Relaxed surfaces of ZrNbC2 (Fd-3m)

Miller indices refer to the conventional cell with roughly a = 9.2 Å. A slab's termination, or an adsorbate's site, needn't be the most stable one. Unless it was free, the lattice is the bulk crystal's, which may come from another functional.

A (100) slab (24 C, 12 Nb and 12 Zr atoms), relaxed in r2SCAN:
48
Lattice="6.4893 0 0 0 6.4893 0 0 0 26.5435" pbc="T T F"
C 4.867 1.555 7.52
C 4.867 4.934 7.52
C 1.622 1.558 7.562
Zr 0.005 3.245 7.588
Zr 3.24 3.245 7.588
C 1.622 4.932 7.562
Nb 0.006 0 7.715
Nb 3.239 0 7.715
C 0.043 0 9.773
C 3.202 0 9.773
C 0.047 3.245 9.822
C 3.198 3.245 9.822
Zr 4.867 1.646 9.877
Nb 1.622 1.663 9.868
Nb 1.622 4.827 9.868
Zr 4.867 4.843 9.877
Zr 0.001 0 12.127
Zr 3.244 0 12.127
C 1.622 1.671 12.091
Nb 0 3.245 12.13
Nb 3.245 3.245 12.13
C 1.622 4.819 12.091
C 4.867 1.668 12.171
C 4.867 4.821 12.171
Zr 1.622 1.622 14.416
Nb 4.867 1.623 14.413
C 3.29 3.245 14.372
C 6.444 3.245 14.372
Zr 1.622 4.868 14.416
Nb 4.867 4.867 14.413
C 3.293 0 14.452
C 6.441 0 14.452
Nb 3.285 0 16.676
Nb 6.449 0 16.676
C 4.867 1.575 16.721
Zr 3.268 3.245 16.666
Zr 6.466 3.245 16.666
C 4.867 4.914 16.721
C 1.622 1.579 16.77
C 1.622 4.91 16.77
Nb 1.622 1.616 18.828
Nb 1.622 4.873 18.828
C 0.065 0 18.982
C 3.18 0 18.982
Zr 4.867 1.618 18.955
C 0.067 3.245 19.024
C 3.177 3.245 19.024
Zr 4.867 4.872 18.955
